Relaxed structures from a DFT study of the aqueous equilibrium [Ce(H2O)9]⁴⁺ + C2O4²⁻ ⇌ [Ce(C2O4)(H2O)6]²⁺ + 3 H2O; ligand, in any protonation state: oxalate

They can include metastable forms and fragments. Learned potentials proposed many of the starting structures.

A dissolved species (2 C, 1 Ce, 14 H and 11 O atoms, charge +2, singlet), relaxed in B3LYP-D4 in a continuum of water:
28
pbc="F F F"
Ce -0.488 -0.227 -0.253
O 1.956 0.054 0.72
C 2.035 0.532 1.843
O 3.149 0.778 2.477
C 0.74 0.894 2.616
O -0.311 0.614 1.945
O 0.804 1.386 3.735
O -2.409 1.365 -0.228
O 0.478 2.149 -0.499
O 1.372 -0.968 -1.768
O -1.505 -1.674 -1.324
O -2.33 -1.08 1.267
O -0.924 0.78 -2.581
O 0.419 -2.287 0.868
H -2.11 -0.993 2.209
H -1.254 -2.018 -2.199
H -2.686 1.617 -1.125
H 1.362 2.18 -0.899
H -0.212 1.325 -2.954
H 1.386 -2.366 0.896
H 2.249 -0.635 -1.518
H 1.257 -0.744 -2.706
H 3.926 0.53 1.935
H -0.06 2.774 -1.011
H -1.149 0.136 -3.271
H -3.199 1.006 0.209
H -2.587 -2.007 1.134
H 0.095 -3.118 0.484

A dissolved species (2 C, 1 Ce, 12 H and 10 O atoms, charge +2, singlet), relaxed in B3LYP-D4 in a continuum of water:
25
pbc="F F F"
Ce -0.362 0.019 0.398
O -1.172 0.637 -1.683
C -1.008 0.029 -2.801
O -1.427 0.359 -3.9
C -0.168 -1.262 -2.625
O 0.24 -1.565 -1.51
O 0.044 -1.946 -3.712
O 0.824 -1.913 1.465
O 0.408 0.712 2.664
O -2.171 1.468 1.275
O -1.874 -1.334 0.713
O 0.248 2.475 0.18
O 2.054 0.266 -0.251
H 2.575 -0.548 -0.354
H -2.121 -1.777 1.544
H 0.514 -2.79 1.187
H 1.045 2.737 0.67
H -2.773 1.104 1.945
H 1.275 0.382 2.953
H 0.577 -2.748 -3.531
H 1.792 -1.939 1.398
H -1.925 2.357 1.578
H 0.405 2.747 -0.74
H 0.413 1.669 2.836
H 2.588 0.859 0.302

A dissolved species (2 C, 1 Ce, 10 H and 9 O atoms, charge +2, singlet), relaxed in B3LYP-D4 in a continuum of water:
22
pbc="F F F"
Ce -0.262 0.196 0.556
O 0.479 1.262 -1.598
C 1.687 1.308 -1.814
O 2.24 1.819 -2.872
C 2.662 0.717 -0.763
O 2.024 0.227 0.238
O 3.87 0.751 -0.937
O -2.191 -0.629 1.848
O -0.115 -2.035 -0.5
O 0.664 -0.948 2.527
O -0.474 2.06 1.364
O -2.129 0.243 -1.039
H -1.932 0.227 -1.991
H -1.121 2.707 1.025
H -2.974 -0.054 1.887
H -0.913 -2.588 -0.437
H 0.113 -1.598 2.994
H 0.62 -2.588 -0.183
H 1.571 2.169 -3.496
H -2.849 -0.393 -0.897
H 1.553 -1.335 2.46
H -2.521 -1.517 1.628

A dissolved species (2 C, 1 Ce, 18 H and 13 O atoms, charge +2, singlet), relaxed in B3LYP-D4 in a continuum of water:
34
pbc="F F F"
Ce -0.499 0.629 0.3
O 1.253 -0.524 -1.151
C 1.938 -1.473 -1.495
O 2.875 -1.341 -2.402
C 1.801 -2.927 -0.927
O 2.611 -3.74 -1.399
O 0.9 -3.115 -0.069
O 0.759 2.266 -1.462
O 0.636 -1.115 1.763
O 1.93 1.199 0.971
O -1.264 2.541 0.435
O -1.295 -1.599 -0.514
O -1.293 0.717 -2.162
O -2.015 -0.268 2.126
O -3.098 0.492 -0.178
O -0.064 1.623 2.669
H 3.296 -2.224 -2.519
H 1.594 1.883 -1.776
H 0.994 3.12 -1.069
H 1.519 -0.751 1.94
H 0.786 -1.909 1.192
H 1.998 2.046 1.44
H 2.57 1.245 0.243
H -1.756 2.956 -0.295
H -0.592 -2.279 -0.368
H -2.109 -1.942 -0.116
H -1.129 -0.124 -2.618
H -0.7 1.37 -2.574
H -1.507 -0.862 2.703
H -2.765 -0.79 1.799
H -3.568 1.205 0.283
H -3.142 0.726 -1.121
H -0.886 1.997 3.024
H 0.221 0.969 3.328

A dissolved species (2 C, 1 Ce, 14 H and 11 O atoms, charge +2, singlet), relaxed in B3LYP-D4 in a continuum of water:
28
pbc="F F F"
Ce -0.9 -0.233 0.211
O 0.192 1.681 -0.416
C 1.153 1.968 -1.201
O 1.11 2.036 -2.43
C 2.522 2.212 -0.504
O 3.461 2.702 -1.286
O 2.72 1.948 0.664
O -0.962 -0.043 -2.318
O 0.991 0.094 1.858
O -2.898 0.098 -0.156
O -1.566 1.313 2.057
O -1.52 -2.485 -0.678
O -1.333 -1.719 2.149
O 1.195 -1.296 -0.707
H 3.113 2.805 -2.196
H -0.807 -0.87 -2.801
H -0.323 0.607 -2.675
H 1.497 -0.7 2.092
H 1.641 0.745 1.504
H -3.284 0.367 -1.008
H -2.483 1.259 2.372
H -1.002 1.285 2.847
H -0.913 -3.216 -0.474
H -2.408 -2.8 -0.443
H -0.958 -1.446 3.003
H -1.097 -2.656 2.038
H 1.08 -1.926 -1.437
H 1.78 -1.73 -0.065

A dissolved species (2 C, 1 Ce, 12 H and 10 O atoms, charge +2, singlet), relaxed in B3LYP-D4 in a continuum of water:
25
pbc="F F F"
Ce -0.531 -0.618 0.701
O -1.172 0.728 -1.012
C -0.689 1.755 -1.607
O -0.56 2.877 -1.125
C -0.188 1.456 -3.043
O 0.152 0.338 -3.382
O -0.148 2.525 -3.807
O -0.35 -0.749 3.175
O -2.454 -1.296 0.898
O 1.837 0.064 0.647
O 0.463 -2.818 1.255
O -0.567 1.712 1.516
O 0.268 -1.623 -1.386
H 1.104 -2.115 -1.417
H 2.479 -0.652 0.502
H 0.511 -0.509 3.558
H 1.232 -3.128 0.747
H -3.201 -0.981 0.357
H 0.07 1.995 2.192
H -0.537 2.376 0.794
H 2.155 0.56 1.421
H 0.186 2.303 -4.699
H 0.679 -2.971 2.19
H 0.271 -0.992 -2.145
H -1.012 -0.239 3.671

A dissolved species (2 C, 1 Ce, 12 H and 10 O atoms, charge +2, singlet), relaxed in B3LYP-D4 in a continuum of water:
25
pbc="F F F"
Ce -0.529 -0.61 0.696
O -1.155 0.701 -1.049
C -0.672 1.718 -1.662
O -0.545 2.848 -1.199
C -0.166 1.393 -3.09
O 0.173 0.268 -3.407
O -0.122 2.448 -3.872
O -0.352 -0.689 3.169
O -2.446 -1.305 0.887
O 1.844 0.05 0.748
O 0.457 -2.805 1.286
O -0.598 1.738 1.449
O 0.312 -1.642 -1.366
H 1.172 -2.093 -1.374
H 2.486 -0.674 0.838
H 0.474 -0.348 3.55
H 1.211 -3.145 0.776
H -3.197 -1.003 0.343
H -0.006 2.051 2.152
H -0.553 2.389 0.716
H 2.08 0.707 1.426
H 0.218 2.209 -4.758
H 0.686 -2.929 2.222
H 0.301 -1.026 -2.137
H -1.07 -0.251 3.657

A dissolved species (2 C, 1 Ce, 12 H and 10 O atoms, charge +2, singlet), relaxed in B3LYP-D4 in a continuum of water:
25
pbc="F F F"
Ce 0.054 0.03 0.09
O -2.043 -2.263 -2.947
C -1.67 -1.463 -2.106
O -0.577 -1.531 -1.412
C -2.511 -0.195 -1.748
O -1.94 0.522 -0.83
O -3.572 0.047 -2.296
O 1.616 0.667 1.904
O 0.551 -2.14 1.175
O -0.372 2.362 0.817
O -1.423 -0.26 2.019
O 2.334 -0.543 -0.692
O 0.734 1.371 -1.856
H 2.295 0.012 2.138
H 1.196 0.929 2.741
H 1.227 -2.148 1.873
H 0.77 -2.871 0.575
H -0.967 2.868 0.238
H 0.409 2.924 0.953
H -1.923 0.528 2.295
H -1.041 -0.638 2.829
H 2.761 -1.249 -0.178
H 2.391 -0.819 -1.623
H 1.602 1.808 -1.818
H 0.1 2.052 -2.137

A dissolved species (2 C, 1 Ce, 12 H and 10 O atoms, charge +2, singlet), relaxed in B3LYP-D4 in a continuum of water:
25
pbc="F F F"
Ce 0.005 -0.033 0.137
O -1.896 -2.026 -3.227
C -1.601 -1.356 -2.253
O -0.449 -1.327 -1.659
C -2.633 -0.401 -1.57
O -2.119 0.217 -0.551
O -3.773 -0.284 -1.985
O 1.72 0.614 1.781
O -0.025 -2.313 1.041
O -0.55 2.31 0.747
O -1.126 -0.082 2.333
O 2.219 -0.951 -0.533
O 0.76 1.439 -1.682
H 2.575 0.944 1.456
H 1.444 1.222 2.488
H 0.41 -2.466 1.897
H 0.308 -3 0.441
H -1.124 2.788 0.125
H 0.2 2.901 0.931
H -1.301 0.793 2.721
H -0.756 -0.626 3.048
H 2.974 -0.338 -0.527
H 2.224 -1.368 -1.411
H 1.379 1.044 -2.318
H 1.136 2.3 -1.431

A dissolved species (2 C, 1 Ce, 12 H and 10 O atoms, charge +2, singlet), relaxed in B3LYP-D4 in a continuum of water:
25
pbc="F F F"
Ce 0.03 -0.024 0.104
O -1.824 -1.936 -3.335
C -1.545 -1.293 -2.338
O -0.409 -1.297 -1.714
C -2.578 -0.335 -1.662
O -2.084 0.247 -0.613
O -3.703 -0.186 -2.106
O 1.744 0.619 1.743
O -0.046 -2.311 0.993
O -0.523 2.335 0.635
O -1.108 -0.064 2.295
O 2.232 -0.972 -0.558
O 0.818 1.453 -1.689
H 2.618 0.907 1.432
H 1.487 1.236 2.45
H 0.432 -2.494 1.82
H 0.22 -3.006 0.367
H -1.468 2.538 0.731
H -0.081 2.724 1.409
H -1.27 0.798 2.713
H -0.773 -0.647 2.997
H 3 -0.376 -0.546
H 2.236 -1.393 -1.435
H 1.535 1.119 -2.254
H 1.059 2.36 -1.439

A dissolved species (2 C, 1 Ce, 12 H and 10 O atoms, charge +2, singlet), relaxed in B3LYP-D4 in a continuum of water:
25
pbc="F F F"
Ce -0.068 0.07 -0.111
O -0.803 0.698 1.923
C -0.653 -0.012 2.999
O -1.054 0.278 4.113
C 0.125 -1.338 2.723
O 0.459 -1.455 1.476
O 0.363 -2.138 3.612
O -0.676 -0.283 -2.502
O -2.113 1.398 -0.488
O 1.95 1.085 0.924
O 1.747 -1.239 -1.096
O -1.845 -1.606 -0.146
O 0.674 2.082 -1.34
H -0.85 -1.206 -2.754
H -0.034 0.055 -3.15
H -2.324 2.075 0.176
H -2.201 1.828 -1.355
H 2.227 0.642 1.744
H 2.742 1.115 0.361
H 2.105 -0.949 -1.952
H 2.512 -1.442 -0.531
H -2.496 -1.578 -0.868
H -1.586 -2.537 -0.042
H 1.616 2.151 -1.568
H 0.181 2.308 -2.147

A dissolved species (2 C, 1 Ce, 14 H and 11 O atoms, charge +2, singlet), relaxed in B3LYP-D4 in a continuum of water:
28
pbc="F F F"
Ce -0.561 0.155 0.277
O 1.458 0.449 -0.866
C 2.519 1.15 -0.776
O 2.87 1.864 0.165
C 3.443 1.056 -2.027
O 2.98 0.281 -2.994
O 4.495 1.645 -2.107
O -0.055 -1.417 2.194
O 0.292 -2.107 -0.524
O -1.315 -0.188 -2.079
O -2.024 0.78 2.249
O 0.856 1.387 1.889
O -1.168 2.025 -0.301
O -2.586 -1.309 0.356
H 2.116 -0.094 -2.718
H -0.034 -2.362 1.969
H -0.662 -1.332 2.948
H 0.825 -2.049 -1.333
H -0.397 -2.768 -0.706
H -1.54 -1.091 -2.356
H -2.043 0.377 -2.385
H -1.883 1.693 2.549
H -2.978 0.708 2.079
H 1.675 1.669 1.4
H 1.161 0.836 2.629
H -2.063 2.407 -0.319
H -2.704 -1.829 1.168
H -2.675 -1.937 -0.38

A dissolved species (2 C, 1 Ce, 10 H and 9 O atoms, charge +2, singlet), relaxed in B3LYP-D4 in a continuum of water:
22
pbc="F F F"
Ce 0.052 0.009 -0.035
O -1.467 -1.581 0.362
C -2.726 -1.343 0.587
O -3.591 -2.172 0.795
C -3.036 0.189 0.563
O -1.969 0.892 0.314
O -4.155 0.624 0.76
O 0.682 1.701 1.58
O 1.171 -1.321 1.654
O 0.334 -1.359 -2.012
O 2.436 0.315 -0.629
O 0.005 1.736 -1.733
H 0.204 -2.319 -1.924
H -0.644 2.454 -1.638
H 0.865 -2.232 1.801
H 0.204 2.547 1.548
H 2.952 0.872 -0.021
H 2.143 -1.346 1.663
H 2.954 -0.5 -0.751
H 0.845 2.15 -1.995
H 1.117 -1.233 -2.575
H 1.624 1.918 1.685

A dissolved species (2 C, 1 Ce, 12 H and 10 O atoms, charge +2, singlet), relaxed in B3LYP-D4 in a continuum of water:
25
pbc="F F F"
Ce -0.247 0.228 0.308
O 2.635 -3.21 -0.506
C 1.681 -2.348 -0.312
O 1.846 -1.16 -0.054
C 0.238 -2.908 -0.424
O -0.638 -1.992 -0.226
O 0.044 -4.088 -0.674
O -2.429 0.098 1.476
O 0.289 -0.204 2.246
O -2.078 0.448 -1.437
O 1.692 1.806 0.572
O 0.674 0.631 -1.978
O -1.027 2.586 0.523
H 3.517 -2.792 -0.422
H -3.22 0.51 1.092
H -2.437 0.32 2.422
H 1.185 -0.229 2.625
H -2.469 -0.405 -1.691
H -2.826 1.015 -1.186
H 1.757 2.194 1.461
H 2.551 1.38 0.413
H 1.612 0.869 -2.058
H 0.184 1.27 -2.523
H -0.56 3.245 -0.017
H -1.975 2.736 0.37

A dissolved species with 12 outer waters (2 C, 1 Ce, 36 H and 22 O atoms, charge +2, singlet), relaxed in B3LYP-D4 in a continuum of water:
61
pbc="F F F"
Ce 0.711 -1.778 -0.992
O -0.955 -4.452 -4.018
C -0.703 -3.763 -3.04
O 0.353 -3.04 -2.864
C -1.69 -3.68 -1.831
O -1.25 -2.911 -0.888
O -2.746 -4.295 -1.826
O 1.512 0.106 2.639
O 1.98 -3.616 -0.185
O -0.713 0.046 -1.353
O -0.012 -1.709 1.351
O 2.365 -0.34 0.134
O 1.944 -0.704 -2.784
H 0.767 0.681 2.958
H 2.102 -0.036 3.393
H 1.527 -4.036 0.601
H 2.883 -3.305 0.113
H -0.428 0.867 -0.84
H -1.69 -0.099 -1.1
H -0.906 -1.308 1.54
H 0.604 -1.185 1.925
H 2.122 -0.007 1.035
H 2.719 0.413 -0.412
H 2.455 0.098 -2.502
H 1.275 -0.376 -3.444
O -0.678 1.549 3.327
H -0.504 2.501 3.111
H -0.868 1.53 4.278
O -4.422 2.205 -0.915
H -5.352 2.282 -0.646
H -4.38 2.605 -1.798
O -2.483 3.08 0.887
H -2.683 2.65 1.732
H -3.197 2.79 0.275
O 4.273 -2.399 0.438
H 3.772 -1.555 0.423
H 4.603 -2.485 1.346
O -0.096 4.144 2.709
H 0.116 4.178 1.762
H 0.715 4.441 3.151
O -2.225 -0.35 2.035
H -2.776 -0.754 2.721
H -1.767 0.409 2.471
O -3.157 -0.254 -0.556
H -2.951 -0.255 0.407
H -3.651 0.581 -0.713
O 3.184 1.431 -1.677
H 4.115 1.669 -1.804
H 2.66 2.278 -1.688
O -0.093 2.156 0.083
H 0.37 1.845 0.876
H -0.972 2.506 0.399
O 1.594 3.587 -1.525
H 0.917 3.158 -0.946
H 1.129 3.797 -2.349
O -0.207 0.202 -4.14
H -0.162 1.098 -4.507
H -0.58 0.308 -3.239
O 0.468 -4.422 1.858
H 0.901 -4.585 2.71
H 0.159 -3.49 1.896

A dissolved species with 12 outer waters (2 C, 1 Ce, 36 H and 22 O atoms, charge +2, singlet), relaxed in B3LYP-D4 in a continuum of water:
61
pbc="F F F"
Ce 0.079 -0.974 -0.366
O -1.825 -2.47 -4.054
C -1.511 -1.908 -3.013
O -0.486 -2.181 -2.276
C -2.36 -0.734 -2.437
O -1.886 -0.258 -1.347
O -3.373 -0.345 -3.018
O 1.371 -0.904 1.67
O 0.257 -3.384 0.305
O -0.294 1.213 0.662
O -1.666 -1.45 1.179
O 2.342 -1.676 -1.018
O 0.788 0.61 -2.047
H 2.305 -0.566 1.654
H 0.901 -0.427 2.405
H 0.081 -3.497 1.27
H 1.136 -3.759 0.139
H -1.079 1.715 0.33
H 0.511 1.8 0.564
H -2.271 -0.698 1.45
H -1.416 -1.981 1.971
H 2.894 -2.176 -0.35
H 2.319 -2.225 -1.852
H 1.701 0.925 -1.889
H 0.21 1.424 -2.161
O -2.508 2.554 -0.107
H -2.663 3.46 0.255
H -3.271 2.34 -0.707
O 3.475 0.815 -1.068
H 3.233 -0.137 -1.169
H 4.2 0.987 -1.688
O -0.785 2.72 -2.35
H -0.3 3.559 -2.357
H -1.37 2.764 -1.56
O 1.921 2.658 0.381
H 2.348 2.835 1.233
H 2.537 2.062 -0.096
O 3.972 -2.785 0.777
H 3.536 -3.333 1.448
H 4.131 -1.922 1.218
O -2.898 5.077 0.894
H -2.167 5.677 0.676
H -2.951 5.102 1.863
O -0.585 -3.254 2.912
H 0.045 -2.97 3.593
H -1.105 -3.965 3.319
O -0.09 0.606 3.37
H -0.847 0.122 3.736
H -0.407 0.964 2.512
O -3.3 0.562 1.756
H -3.203 0.894 2.661
H -3.043 1.316 1.177
O 3.951 -0.112 1.545
H 3.991 0.396 0.706
H 4.341 0.453 2.23
O 1.947 -3.086 -3.254
H 2.107 -4.038 -3.17
H 0.988 -2.968 -3.081
O -4.498 1.89 -1.816
H -4.15 1.072 -2.246
H -5.31 1.613 -1.366

A dissolved species with 12 outer waters (2 C, 1 Ce, 38 H and 23 O atoms, charge +2, singlet), relaxed in B3LYP-D4 in a continuum of water:
64
pbc="F F F"
Ce -0.941 0.541 -0.809
O -0.553 2.739 -1.44
C 0.121 3.609 -2.069
O -0.179 4.187 -3.115
C 1.485 4.01 -1.427
O 2.173 4.886 -2.124
O 1.886 3.569 -0.366
O -0.561 0.556 -3.311
O 0.546 1.573 0.908
O -2.878 0.585 -1.43
O -2.192 1.391 1.149
O -1.253 -1.831 -1.68
O -0.636 -1.104 1.072
O 1.461 -0.193 -1.217
H 1.658 5.11 -2.931
H -0.617 -0.327 -3.708
H 0.35 0.894 -3.507
H 1.283 0.97 1.147
H 0.985 2.344 0.481
H -3.561 -0.146 -1.482
H -3.008 0.86 1.37
H -1.637 1.399 1.945
H -0.392 -2.322 -1.721
H -1.822 -2.313 -1.05
H -0.399 -0.717 1.953
H -0.028 -1.878 0.957
H 1.496 -1.14 -1.499
H 2.039 -0.13 -0.415
O 1.979 1.506 -3.316
H 2.638 1.18 -3.947
H 2.039 0.907 -2.538
O 1.561 2.12 3.856
H 2.255 2.318 3.187
H 2.017 2.152 4.71
O -4.57 -1.489 -1.584
H -4.124 -1.965 -0.855
H -4.174 -1.854 -2.407
O -4.357 -0.127 1.598
H -4.026 -1.013 1.327
H -4.605 -0.22 2.53
O 0.217 -0.228 3.505
H 0.673 0.646 3.629
H -0.366 -0.337 4.271
O 3.502 2.627 1.878
H 3.159 3.148 1.128
H 4.342 3.043 2.125
O 1.082 -3.238 1.017
H 1.646 -2.878 1.746
H 0.68 -4.049 1.365
O 2.912 0.056 1.039
H 2.86 -0.593 1.777
H 3.322 0.877 1.387
O 1.233 -2.856 -1.643
H 1.329 -3.155 -0.706
H 1.667 -3.512 -2.208
O 2.354 -1.833 2.951
H 2.894 -2.13 3.698
H 1.588 -1.335 3.332
O -3.022 -2.142 -3.822
H -2.268 -2.076 -3.195
H -2.981 -3.045 -4.172
O -3.02 -2.399 0.629
H -3.08 -3.253 1.083
H -2.184 -1.979 0.944

A dissolved species with 12 outer waters (2 C, 1 Ce, 38 H and 23 O atoms, charge +2, singlet), relaxed in B3LYP-D4 in a continuum of water:
64
pbc="F F F"
Ce -0.048 0.631 -0.889
O 0.971 2.711 -1.242
C 0.916 3.942 -0.955
O 0.329 4.844 -1.559
C 1.704 4.369 0.321
O 1.65 5.652 0.591
O 2.319 3.584 1.021
O 0.72 0.647 -3.233
O 1.719 0.914 0.894
O -1.721 1.365 -1.772
O -1.033 2.018 0.93
O -1.212 -1.449 -1.832
O -0.919 -0.892 0.936
O 1.697 -1.171 -1.067
H 1.104 6.091 -0.099
H 0.256 0.011 -3.829
H 1.69 0.47 -3.287
H 2.512 0.357 0.902
H 2.03 1.849 0.91
H -2.282 1.067 -2.545
H -1.961 1.724 1.023
H -0.639 1.959 1.84
H -0.926 -2.254 -1.355
H -2.194 -1.386 -1.692
H -0.434 -0.854 1.81
H -0.879 -1.834 0.667
H 1.516 -1.932 -1.679
H 1.861 -1.593 -0.185
O 3.38 0.205 -2.797
H 3.028 -0.349 -2.067
H 3.894 -0.401 -3.352
O 0.001 1.828 3.448
H 0.766 2.436 3.63
H -0.66 2.031 4.127
O -0.957 -1.088 -4.505
H -1.032 -1.488 -3.607
H -0.746 -1.811 -5.113
O -0.277 -3.482 -0.055
H 0.518 -3.329 0.508
H -0.74 -4.244 0.325
O 2.097 3.513 3.823
H 2.347 3.659 2.888
H 2.871 3.091 4.228
O -3.39 0.297 0.885
H -3.952 0.149 1.66
H -2.578 -0.241 1.038
O 1.866 -2.414 1.345
H 1.509 -1.853 2.072
H 2.68 -2.816 1.683
O -3.258 0.399 -3.752
H -3.663 -0.207 -3.096
H -2.582 -0.145 -4.208
O 0.49 -0.863 3.188
H 0.418 0.101 3.386
H 0.047 -1.336 3.931
O 1.193 -3.433 -2.494
H 0.686 -3.777 -1.731
H 1.979 -3.998 -2.55
O -3.877 -1.098 -1.458
H -4.435 -1.875 -1.301
H -3.866 -0.592 -0.609
O -0.754 -2.184 5.256
H -1.554 -2.658 4.979
H -0.198 -2.865 5.667
